Computed properties of Fr2AgAuCl6 (I4/mmm)

The starting structure is a guess, made by putting other elements into another crystal's structure, with its cell estimated from like compounds, by learned potentials and a fit to DFT's volumes.

We optimised the atoms and lattice with plane-wave HSE06 in our DFT code, keeping the symmetry. For comparison we relaxed it with r2SCAN (our DFT code) and the machine-learned potential PET-MAD-S 1.6.

Computing times, on virtual CPUs of a shared Intel Xeon server
Method | k-points | One run
HSE06 (our DFT code) | 5×5×5 | 99 s on 8 CPUs
HSE06 (VASP) | 2×2×2 | not given
r2SCAN (our DFT code) | 5×5×5 | 2.4 min on 1 CPU
r2SCAN+rVV10 (our DFT code) | 5×5×5 | 89 s on 1 CPU
SCAN+rVV10 (VASP) | 5×5×5 | not given
HISS (our DFT code) | 2×2×2 | 2.3 min on 1 CPU
PET-MAD-S 1.6 | n/a | under 1 s on 1 CPU
One run is the wall time to compute the 10-atom cell from scratch, at fixed geometry with those k-points, plus any analysis of its bands, orbitals and charges, which differs between methods. Semilocal runs correct the energies, forces and stresses of HSE06 (VASP) and HISS (our DFT code) for a coarse k-mesh, and a single run's time leaves them out.

The crystal is tetragonal (I4/mmm). Its primitive cell in POSCAR format:
Fr2AgAuCl6
1.0
-3.7747 3.7747 5.7731
3.7747 -3.7747 5.7731
3.7747 3.7747 -5.7731
Cl Ag Au Fr
6 1 1 2
Direct
0.206 0.206 0
0.794 0.794 0
0.2842 0.2842 0.5683
0.7158 0.7158 0.4317
0.2842 0.7158 0
0.7158 0.2842 0
0 0 0
0.5 0.5 0
0.75 0.25 0.5
0.25 0.75 0.5

Property | Method and value
Band gap (eV) | HSE06 gives 1.92, r2SCAN gives 0.75
Formation energy (eV/atom) | HSE06 gives −1.157, r2SCAN gives −1.308, PET-MAD-S 1.6 gives −1.366
Volume per atom (Å³) | HSE06 gives 32.90, r2SCAN gives 30.50, PET-MAD-S 1.6 gives 28.64
Bulk modulus (GPa) | PET-MAD-S 1.6 gives 29

In HSE06 the gap is nearly direct; the conduction edge is mainly Cl p and Au d.

At 0 K, PBEsol in our DFT code finds no imaginary vibration at the zone centre.